Relaxed crystal structures

Ag2Zr(PO4)2 (P-3), relaxed in r2SCAN+rVV10:
{"group": "P-3", "cell": {"a": 4.995, "c": 8.431}, "sites": [["Ag", "2d", "1/3", "2/3", 0.349], ["Zr", "1a", 0, 0, 0], ["P", "2d", "1/3", "2/3", 0.7884], ["O", "2d", "1/3", "2/3", 0.6106], ["O", "6g", 0.0592, 0.363, 0.8542]]}

KPOF5 (P-1), relaxed in r2SCAN+rVV10:
{"group": "P-1", "cell": {"a": 4.983, "b": 5.87, "c": 7.343, "alpha": 83.71, "beta": 75, "gamma": 91.94}, "sites": [["K", "2i", 0.3859, 0.2571, 0.2489], ["P", "2i", 0.8847, 0.7577, 0.2367], ["O", "2i", -0.0302, 0.0152, 0.1001], ["F", "2i", 0.7958, 0.5177, 0.3762], ["F", "2i", 0.0913, 0.8312, 0.3608], ["F", "2i", 0.6385, 0.8793, 0.3763], ["F", "2i", 0.131, 0.635, 0.1024], ["F", "2i", 0.6676, 0.6844, 0.1191]]}

(OF3)(PF6) (R3), relaxed in r2SCAN+rVV10:
{"group": "R3", "cell": {"a": 8.087, "c": 7.318}, "sites": [["P", "3a", 0, 0, 0], ["O", "3a", 0, 0, 0.5717], ["F", "9b", 0.0808, 0.186, 0.4981], ["F", "9b", 0.1559, 0.1707, 0.122], ["F", "9b", 0.8441, 0.8322, 0.8653]]}

(OF3)(PF6) (P1), relaxed in r2SCAN+rVV10:
{"group": "P1", "cell": {"a": 4.731, "b": 6.196, "c": 5.869, "alpha": 101.3, "beta": 89.62, "gamma": 111.31}, "sites": [["P", "1a", 0, 0, 0], ["O", "1a", 0.6186, 0.6055, 0.4949], ["F", "1a", 0.6192, 0.5515, 0.2518], ["F", "1a", 0.311, 0.5231, 0.5378], ["F", "1a", 0.6985, 0.2539, 0.5425], ["F", "1a", 0.1973, 0.0891, 0.8028], ["F", "1a", 0.9844, 0.2534, 0.0868], ["F", "1a", 0.1619, 1.0193, 0.2341], ["F", "1a", 0.6485, 0.8918, -0.0322], ["F", "1a", 0.0072, 0.7437, 0.9086], ["F", "1a", 0.6728, 0.0152, 0.5222]]}

Cs3(P2O2F10)(PF6) (P-1), relaxed in r2SCAN+rVV10:
{"group": "P-1", "cell": {"a": 5.23, "b": 6.249, "c": 11.632, "alpha": 101.9, "beta": 93.17, "gamma": 89.68}, "sites": [["Cs", "2i", 0.5137, 0.3629, 0.1624], ["Cs", "1b", 0, 0, 0.5], ["P", "2i", 0.0141, 0.8531, 0.1449], ["P", "1h", 0.5, 0.5, 0.5], ["O", "2i", 0.0288, 0.0469, 0.0621], ["F", "2i", 0.999, 0.677, 0.2304], ["F", "2i", 0.2851, 0.9403, 0.2115], ["F", "2i", 0.8705, 0.0315, 0.2418], ["F", "2i", 0.1611, 0.6746, 0.0516], ["F", "2i", 0.7395, 0.7646, 0.083], ["F", "2i", 0.5255, 0.3037, 0.5724], ["F", "2i", 0.6919, 0.65, 0.5969], ["F", "2i", 0.2589, 0.5955, 0.575]]}

Cs3(P2O2F10)(PF6) (P-1), relaxed in r2SCANh:
{"group": "P-1", "cell": {"a": 5.362, "b": 6.326, "c": 11.756, "alpha": 101.29, "beta": 92.15, "gamma": 89.73}, "sites": [["Cs", "2i", 0.5077, 0.3616, 0.1619], ["Cs", "1b", 0, 0, 0.5], ["P", "2i", 0.0087, 0.8527, 0.1426], ["P", "1h", 0.5, 0.5, 0.5], ["O", "2i", 0.0225, 0.0447, 0.0608], ["F", "2i", 0.9946, 0.6784, 0.2269], ["F", "2i", 0.2664, 0.9439, 0.2091], ["F", "2i", 0.8591, 0.0232, 0.2367], ["F", "2i", 0.1617, 0.6816, 0.0522], ["F", "2i", 0.7477, 0.7602, 0.0804], ["F", "2i", 0.5187, 0.3057, 0.5712], ["F", "2i", 0.6942, 0.64, 0.5921], ["F", "2i", 0.272, 0.6017, 0.5775]]}

Cs3(P2O2F10)(PF6) (P-1), relaxed in r2SCAN+rVV10:
{"group": "P-1", "cell": {"a": 7.516, "b": 7.076, "c": 7.895, "alpha": 99.27, "beta": 86.9, "gamma": 119.21}, "sites": [["Cs", "2i", 0.3361, 0.6694, 0.1561], ["Cs", "1b", 0, 0, 0.5], ["P", "2i", 0.627, 0.3339, 0.3422], ["P", "1a", 0, 0, 0], ["O", "2i", 0.6041, 0.5171, 0.4981], ["F", "2i", 0.6559, 0.1621, 0.1969], ["F", "2i", 0.4318, 0.129, 0.4103], ["F", "2i", 0.8262, 0.5348, 0.2727], ["F", "2i", 0.7764, 0.3183, 0.4731], ["F", "2i", 0.4833, 0.3522, 0.208], ["F", "2i", 0.0403, 0.1907, 0.1606], ["F", "2i", 0.7916, 0.8352, 0.0851], ["F", "2i", 0.1241, 0.918, 0.1018]]}

Cs3(P2O2F10)(PF6) (P-1), relaxed in r2SCAN+rVV10:
{"group": "P-1", "cell": {"a": 5.187, "b": 6.317, "c": 11.383, "alpha": 103.16, "beta": 91.25, "gamma": 87.52}, "sites": [["Cs", "2i", 0.4988, 0.3629, 0.1657], ["Cs", "1f", 0.5, 0, 0.5], ["P", "2i", 0.9986, 0.8518, 0.1457], ["P", "1g", 0, 0.5, 0.5], ["O", "2i", 0.0194, 0.0461, 0.0645], ["F", "2i", 0.9789, 0.6734, 0.227], ["F", "2i", 0.2659, 0.9332, 0.216], ["F", "2i", 0.8422, 0.0291, 0.2478], ["F", "2i", 0.1604, 0.6742, 0.0473], ["F", "2i", 0.7287, 0.771, 0.0801], ["F", "2i", 0.2635, 0.5254, 0.58], ["F", "2i", 1.0269, 0.7426, 0.4781], ["F", "2i", 0.1669, 0.3992, 0.3813]]}
